Relaxed structures: amorphous Ge29Se71

A learned potential made each cell by melting and quenching, and set its density. DFT then relaxed only the atoms.

A cell of the glass (Ge23Se56), relaxed in r2SCAN-D3:
79
Lattice="13.7542 0 0 0 13.7542 0 0 0 13.7542" pbc="T T T"
Se 12.87 8.036 0.045
Se 1.907 5.837 0.335
Se 12.769 10.331 0.438
Ge 1.727 0.137 0.589
Se 5.06 3.884 0.873
Ge 4.975 1.492 1.237
Se 10.949 1.738 1.154
Se 7.193 0.676 1.312
Ge 1.212 10.343 1.366
Ge 6.919 12.079 1.355
Se 1.037 2.199 1.523
Se 9.166 11.412 1.64
Se 5.194 7.036 1.66
Ge 7.408 7.275 1.949
Se 8.937 5.413 2.266
Ge 1.203 6.689 2.414
Se 1.634 12.389 2.44
Se 5.336 11.227 2.901
Ge 4.437 3.871 3.136
Se 1.627 8.866 3.198
Se 3.983 1.532 3.416
Se 12.809 6.379 3.408
Se 7.838 3.706 3.536
Se 12.707 4.056 3.543
Se 8.283 8.453 3.842
Se 2.598 5.358 4.05
Ge 6.74 10.128 4.483
Se 6.08 4.657 4.696
Ge 0.74 4.021 5.093
Se 10.682 1.285 5.671
Se 1.419 1.869 5.699
Se 8.219 11.495 5.746
Se 5.324 8.784 5.847
Se 13.451 12.49 6.051
Se 6.881 1.467 6.414
Se 1.995 9.698 6.429
Se 4.489 12.621 6.45
Se 9.004 4.622 6.62
Se 0.152 5.396 6.921
Ge 6.777 12.91 7.019
Ge 9.022 2.261 7.099
Ge 4.139 10.388 7.113
Ge 11.871 0.004 7.265
Ge 0.328 10.84 7.659
Ge 1.099 1.97 8.088
Se 12.543 9.159 8.243
Se 10.493 12.149 8.276
Se 10.168 5.617 8.408
Se 4.56 6.531 8.386
Se 1.379 4.312 8.633
Ge 4.006 3.288 8.796
Se 12.749 1.429 8.95
Se 2.909 1.054 9.201
Se 8.014 8.557 9.222
Se 9.391 2.083 9.441
Se 6.976 12.612 9.389
Se 4.471 10.255 9.458
Ge 5.703 8.241 9.603
Ge 9.148 13.486 9.685
Se 0.942 11.632 9.761
Se 8.75 6.459 10.049
Ge 13.423 9.675 10.459
Ge 3.738 6.212 10.608
Se 1.508 7.272 10.604
Se 3.501 3.927 11.127
Se 10.164 10.758 11.679
Se 5.33 7.457 11.828
Se 9.933 13.09 11.913
Se 12.738 3.529 11.97
Se 0.042 13.636 12.703
Se 10.792 4.54 12.816
Ge 1.325 7.815 12.885
Se 6.474 11.083 12.997
Se 9.565 2.603 13.212
Se 2.615 9.752 13.297
Se 3.884 0.11 13.377
Ge 8.623 10.174 13.436
Ge 13.013 1.905 13.706
Se 8.722 7.834 13.686

A cell of the glass (Ge23Se57), relaxed in r2SCAN-D3:
80
Lattice="13.8153 0 0 0 13.8153 0 0 0 13.8153" pbc="T T T"
Ge 10.887 12.737 0.027
Ge 2.42 6.792 0.206
Se 10.762 1.284 0.398
Se 8.806 11.679 0.606
Se 0.479 2.54 0.802
Se 7.414 13.544 0.828
Se 12.527 11.281 0.916
Ge 0.71 12.631 0.973
Ge 2.802 9.676 1.144
Se 3.315 4.861 1.216
Se 0.97 8.207 1.459
Se 8.853 6.72 1.898
Ge 11.21 4.146 2.115
Se 11.613 1.807 2.584
Se 13 5.587 2.679
Se 8.994 4.586 2.836
Se 4.761 0.365 3.045
Se 3.85 10.201 3.191
Se 1.155 13.273 3.208
Se 8.614 0.909 3.596
Se 5.381 4.157 4.222
Ge 2.157 11.384 4.333
Se 11.21 11.476 4.319
Ge 6.653 13.726 4.442
Ge 4.519 1.992 4.758
Se 7.26 11.465 4.898
Ge 13.391 5.479 5.016
Se 1.839 6.112 5.154
Se 0.571 9.869 5.24
Se 2.243 2.294 5.356
Ge 9.396 12.145 5.704
Se 9.485 0.723 5.806
Se 12.859 3.385 5.946
Ge 12.8 11.482 6.048
Se 3.525 12.262 6.081
Se 13.674 13.69 6.317
Se 5.954 1.065 6.386
Se 9.256 3.946 6.403
Se 5.013 4.814 6.439
Se 12.025 6.887 6.37
Ge 2.679 4.332 6.48
Ge 11.274 4.77 7.145
Se 6.968 7.857 7.369
Se 3.111 8.493 7.371
Se 9.533 10.787 7.642
Ge 3.061 10.797 7.916
Se 11.858 10.873 8.169
Se 10.822 0.922 8.444
Se 7.591 3.457 8.381
Ge 1.017 13.664 8.411
Se 3.252 0.704 8.574
Ge 5.101 8.565 8.658
Se 2.134 4.605 8.786
Se 8.6 7.636 9.041
Se 1.072 11.38 9.134
Ge 9.676 2.889 9.252
Se 4.95 10.846 9.364
Se 11.334 4.565 9.527
Se 7.706 12.935 9.717
Se 13.804 1.526 9.767
Ge 2.186 2.422 9.794
Se 5.881 2.791 10.145
Ge 9.86 13.667 10.321
Se 4.979 6.906 10.358
Ge 7.246 7.053 10.94
Ge 6.951 0.958 11.046
Se 11.385 12.346 11.505
Se 9.226 1.861 11.565
Se 3.31 2.475 11.891
Se 7.782 5.076 12.156
Se 1.207 5.777 12.255
Se 9.995 8.204 12.436
Se 7.734 8.845 12.445
Se 5.833 13.8 12.924
Se 0.39 0.614 13.283
Ge 2.029 3.815 13.336
Ge 9.459 6.121 13.496
Se 11.28 4.599 13.571
Se 4.199 8.32 13.632
Se 2.422 11.546 13.596

A cell of the glass (Ge23Se56), relaxed in r2SCAN-D3:
79
Lattice="13.7542 0 0 0 13.7542 0 0 0 13.7542" pbc="T T T"
Ge 2.095 0.62 0.025
Ge 9.873 13.416 0.578
Se 7.742 12.385 0.84
Se 10.029 2.021 1.056
Se 2.549 2.728 1.078
Se 3.567 7.433 1.291
Se 11.106 7.835 1.499
Se 7.438 8.036 1.488
Se 2.785 12.736 1.572
Ge 8.345 5.81 1.889
Se 11.335 12.337 2.084
Ge 5.576 7.073 2.542
Se 6.235 4.792 2.556
Se 10.863 6.035 2.996
Se 1.954 7.485 2.974
Ge 1.564 1.991 3.101
Se 1.084 13.408 3.053
Se 13.187 3.025 3.397
Se 8.385 10.999 3.851
Se 2.507 5.396 4.033
Ge 10.383 12.174 4.286
Se 6.878 1.192 4.581
Se 12.77 6.779 4.578
Ge 0.31 4.824 4.668
Se 3.117 2.519 4.823
Se 9.796 3.829 4.944
Se 5.347 7.448 4.882
Se 5.044 9.751 5.104
Se 12.068 10.698 5.148
Se 9.245 7.61 5.276
Se 3.975 12.731 5.305
Se 10.658 0.396 5.549
Ge 8.785 1.839 5.764
Ge 7.233 10.42 5.854
Se 0.111 0.341 6.143
Ge 2.46 0.628 6.147
Ge 8.707 5.518 6.235
Ge 5.824 13.743 6.355
Ge 0.481 8.402 6.593
Se 6.476 4.785 6.701
Se 0.21 3.761 6.815
Ge 13.402 11.836 6.793
Se 1.603 10.611 7.034
Se 8.363 8.803 7.136
Se 7.185 12.149 7.451
Se 2.326 7.159 7.725
Se 5.189 1.539 8.062
Se 8.522 1.766 8.138
Se 12.284 8.593 8.189
Ge 1.21 5.247 8.323
Se 2.964 0.866 8.407
Se 9.494 5.508 8.482
Ge 7.708 3.98 8.553
Se 11.966 12.123 8.679
Se 12.795 5.507 9.593
Se 13.351 13.67 9.812
Se 2.596 4.454 10.059
Ge 12.969 7.846 10.251
Se 6.398 4.08 10.516
Se 7.349 0.229 10.894
Se 11.185 2.581 11.006
Se 1.269 2.777 11.024
Se 1.427 10.466 10.958
Se 1.324 8.174 11.265
Ge 13.024 4.001 11.475
Se 11.112 8.301 11.644
Se 3.197 0.047 11.74
Ge 7.383 2.388 11.837
Ge 12.865 12.994 12.049
Se 10.501 12.763 12.142
Ge 9.601 3.036 12.703
Se 4.537 12.144 12.686
Se 9.175 5.393 12.863
Se 0.298 11.148 12.921
Ge 6.431 13.552 13.037
Ge 11.243 6.584 13.262
Se 13.518 1.037 13.443
Se 13.125 5.179 13.507
Se 5.996 2.032 13.723

A cell of the glass (Ge23Se56), relaxed in r2SCAN-D3:
79
Lattice="13.7542 0 0 0 13.7542 0 0 0 13.7542" pbc="T T T"
Ge 2.36 12.924 0.051
Se 0.191 0.07 0.437
Se 10.718 4.592 0.365
Se 6.941 5.684 0.881
Ge 6.115 7.927 0.949
Se 6.174 2.042 1.31
Se 10.046 1.326 1.494
Se 2.201 3.131 2.066
Se 3.506 12.553 2.142
Ge 0.887 1.174 2.408
Ge 8 1.137 2.581
Se 13.501 5.943 3.03
Se 5.57 8.927 3.018
Se 11.178 9.991 3.038
Se 7.266 12.735 3.259
Se 4.574 5.041 3.415
Se 12.893 2.104 3.685
Ge 0.703 3.908 3.742
Se 10.352 7.922 3.727
Se 1.849 13.182 3.689
Se 9.84 3.869 4.425
Ge 5.518 7.005 4.408
Se 7.87 2.596 4.528
Ge 12.301 7.002 4.805
Ge 10.817 10.95 5.191
Se 10.562 13.333 5.224
Se 0.029 8.771 5.375
Ge 8.289 12.647 5.397
Ge 3.685 4.843 5.634
Se 7.393 6.773 5.729
Se 1.582 3.862 5.94
Se 8.613 10.36 5.9
Se 3.777 11.602 5.924
Se 3.754 7.249 6.098
Ge 10.668 3.894 6.671
Se 12.429 10.087 6.747
Se 11.81 5.974 6.889
Se 5.397 10.247 6.938
Se 6.983 0.089 7.024
Se 5.128 4.024 7.256
Se 12.259 2.321 7.521
Ge 5.759 6.45 7.653
Se 0.985 13.67 7.711
Ge 2.639 11.966 8.004
Ge 6.189 12.018 8.32
Se 9.034 3.571 8.386
Se 2.128 9.967 9.04
Se 9.78 13.401 9.049
Ge 10.56 1.891 9.104
Se 2.783 2.633 9.153
Se 4.3 12.933 9.518
Se 1.141 0.938 9.8
Se 7.543 10.873 9.91
Se 3.113 6.469 9.974
Se 12.163 9.999 10.621
Ge 2.578 4.289 10.845
Se 6.859 6.73 10.764
Ge 3.866 10.554 10.833
Se 0.018 8.5 11.148
Ge 10.905 13.247 11.127
Se 13.027 12.236 11.154
Se 7.036 0.885 11.293
Se 11.263 1.873 11.431
Ge 4.719 6.441 11.725
Ge 7.568 12.382 11.749
Se 0.468 4.185 11.937
Se 10.18 5.832 12.2
Se 2.019 11.075 12.445
Se 4.323 4.239 12.505
Se 3.415 1.034 12.726
Ge 8.094 6.749 12.82
Se 9.67 12.101 12.769
Ge 5.669 0.583 13.251
Se 13.261 7.558 13.341
Ge 9.194 2.821 13.435
Se 1.138 5.963 13.407
Se 4.158 8.086 13.362
Se 5.992 11.985 13.502
Se 8.021 8.969 13.736

A cell of the glass (Ge23Se57), relaxed in r2SCAN-D3:
80
Lattice="13.8153 0 0 0 13.8153 0 0 0 13.8153" pbc="T T T"
Ge 0.974 4.968 0.143
Se 9.412 4.139 0.2
Se 11.705 9.475 0.195
Ge 1.941 1.946 0.405
Se 1.198 10.24 0.421
Se 4.623 12.237 0.403
Ge 3.569 10.137 0.552
Se 3.098 3.989 0.793
Ge 7.163 3.853 0.881
Ge 0.483 12.461 0.956
Se 9.016 11.609 1.3
Se 6.578 1.653 1.454
Se 13.53 6.121 1.816
Se 1.894 0.271 2.051
Ge 11.084 10.722 2.108
Se 6.747 5.653 2.368
Se 4.718 9.258 2.428
Se 12.532 12.601 2.54
Se 11.434 2.76 2.654
Se 2.993 6.072 3.369
Ge 13.006 4.411 3.451
Se 9.454 3.465 3.73
Se 5.519 13.134 3.713
Ge 6.453 1.493 3.809
Se 10.899 9.004 3.758
Se 1.507 10.956 3.843
Ge 5.116 5.147 4.051
Se 1.186 3.441 4.291
Ge 3.364 9.591 4.354
Se 4.68 2.881 4.617
Se 8.517 1.699 5.013
Se 2.494 7.475 5.143
Se 12.059 5.551 5.343
Se 9.739 9.791 5.644
Se 13.727 2.06 5.685
Se 6 6.458 5.844
Ge 4.762 12.675 5.912
Ge 1.105 11.803 6.029
Se 12.647 12.596 6.005
Se 4.843 10.291 6.076
Se 2.62 13.552 6.523
Se 13.372 8.722 6.569
Ge 12.522 3.759 6.83
Ge 11.398 9.797 7.415
Se 6.208 13.667 7.418
Se 1.211 10.014 7.595
Se 10.815 2.339 7.753
Se 3.717 3.974 7.904
Ge 4.815 6.063 7.885
Se 11.974 11.98 8.156
Se 7.728 10.52 8.404
Se 8.317 5.075 8.562
Se 13.38 4.544 8.904
Se 3.231 7.55 9.033
Ge 5.669 11.834 9.05
Se 0.376 0.877 9.244
Se 6.576 6.524 9.338
Se 10.757 8.501 9.29
Ge 12.357 2.47 9.556
Se 3.476 3.912 10.244
Ge 9.087 9.958 10.174
Se 9.511 5.463 10.509
Se 2.551 11.865 10.624
Se 8.978 1.696 10.974
Ge 3.112 6.169 10.972
Se 6.349 13.166 11.077
Se 10.106 11.845 11.239
Ge 1.126 13.676 11.22
Se 11.2 1.992 11.6
Ge 8.45 3.85 11.871
Ge 4.259 12.858 11.995
Se 2.981 1.22 12.126
Se 0.989 6.512 12.144
Se 8.278 8.91 12.164
Se 4.362 9.145 12.349
Se 6.141 3.883 12.518
Se 4.783 6.854 12.589
Se 13.236 13.333 12.822
Ge 9.723 10.497 13.144
Se 13.702 2.878 13.51

A cell of the glass (Ge23Se56), relaxed in r2SCAN-D3:
79
Lattice="13.7542 0 0 0 13.7542 0 0 0 13.7542" pbc="T T T"
Se 7.709 0.281 0.215
Ge 4.127 7.2 0.506
Se 3.635 0.792 0.551
Se 13.39 6.298 0.836
Ge 12.484 4.107 0.99
Se 9.823 7.639 1.09
Ge 1.798 13.191 1.21
Se 13.509 0.655 1.414
Ge 9.007 5.31 1.486
Se 2.447 8.269 1.766
Se 2.643 4.226 1.88
Se 5.822 6.529 2.043
Se 9.048 10.942 2.144
Se 6.128 2.785 2.287
Ge 1.433 6.223 2.365
Ge 8.043 13.091 2.374
Ge 4.675 0.939 2.662
Ge 4.754 4.613 2.903
Se 1.876 11.716 3.075
Se 12.316 3.64 3.333
Se 5.87 12.734 3.292
Se 10.583 5.16 3.744
Se 9.695 0.23 3.832
Se 11.601 7.327 3.991
Se 3.019 1.433 4.291
Se 7.963 7.802 4.275
Se 8.945 2.314 4.552
Se 1.034 6.354 4.704
Ge 2.39 13.032 5.018
Se 4.74 4.557 5.263
Se 4.411 8.421 5.275
Ge 9.964 8.271 5.444
Ge 3.227 6.356 5.603
Se 10.909 10.459 5.653
Se 4.254 11.904 6.008
Se 6.463 7.87 6.191
Se 11.958 2.032 6.341
Se 0.58 13.021 6.555
Se 1.949 2.985 6.686
Ge 8.491 2.022 6.883
Se 7.208 11.176 7.046
Se 6.231 1.422 7.253
Ge 0.273 1.481 7.349
Se 9.107 4.173 7.743
Se 9.942 7.692 7.731
Se 12.769 5.526 7.941
Se 2.654 6.472 7.916
Ge 11.329 9.664 7.851
Se 9.555 0.206 7.957
Ge 11.392 3.585 8.044
Se 3.427 10.928 8.038
Se 13.615 9.014 8.078
Ge 1.201 4.597 8.25
Ge 7.307 13.261 8.172
Ge 5.687 10.753 8.821
Se 6.598 8.635 9.412
Se 10.758 11.095 9.614
Ge 13.751 1.84 9.808
Se 11.537 2.555 10.179
Se 6.291 12.586 10.225
Se 0.387 9.617 10.308
Se 1.517 3.579 10.407
Se 4.05 6.114 10.777
Se 13.692 13.541 10.953
Se 11.098 7.461 11.167
Ge 11.919 9.675 11.153
Ge 5.809 7.54 11.346
Se 2.217 13.02 11.439
Se 7.664 6.172 11.914
Se 8.371 10.039 12.14
Ge 9.209 7.854 12.601
Se 3.587 5.274 12.96
Se 5.07 8.979 13.062
Se 1.842 11.555 13.193
Se 9.851 13.528 13.179
Se 12.073 10.657 13.313
Ge 9.777 11.201 13.636
Se 0.173 2.489 13.719
Se 10.405 3.974 13.712
